Relaxed point defects in CoNiBeAl (F-43m)

Each is one defect in a periodic cell, named by the atoms that it adds and removes. Nearby atoms may have rearranged, and its site needn't be the most stable one. Unless it was free, the lattice is the bulk crystal's, which may come from another functional.

One interstitial H atom (Al8Be8Co8HNi8, net moment 0.1 μB), relaxed in r2SCAN with the lattice free:
33
Lattice="-0.0182 -10.9963 0.0019 5.4772 -16.4853 0.0021 0.0265 16.4935 5.497" pbc="T T T"
H 4.48 -14.767 0.011
Co 4.123 -17.857 1.373
Co 4.138 -12.363 1.374
Co 1.386 -9.618 1.376
Ni 4.144 -9.612 1.372
Ni 1.395 -6.867 1.376
Co 1.406 -4.124 1.373
Ni 1.4 -1.374 1.37
Ni 4.114 -15.127 1.459
Al 2.752 -11.001 2.728
Be 2.763 -8.236 2.74
Al 0.032 -2.741 2.737
Be 0.04 -0.011 2.75
Be 0.044 5.496 2.738
Al 2.753 -5.513 2.764
Be 2.765 -2.731 2.75
Al 0.045 2.763 2.759
Co 4.13 -9.623 4.056
Ni 4.146 -6.868 4.121
Co 4.15 -4.117 4.113
Co 1.409 -1.366 4.111
Ni 4.148 -1.359 4.123
Ni 1.416 1.372 4.121
Co 1.409 4.126 4.122
Ni 1.412 6.875 4.118
Al 2.778 -2.747 5.495
Be 2.749 -0.024 5.495
Al 2.76 2.764 5.492
Al 0.047 5.475 5.493
Be 2.791 5.506 5.495
Be 0.143 8.347 5.481
Al 0.046 11.001 5.493
Be 0.045 13.738 5.494
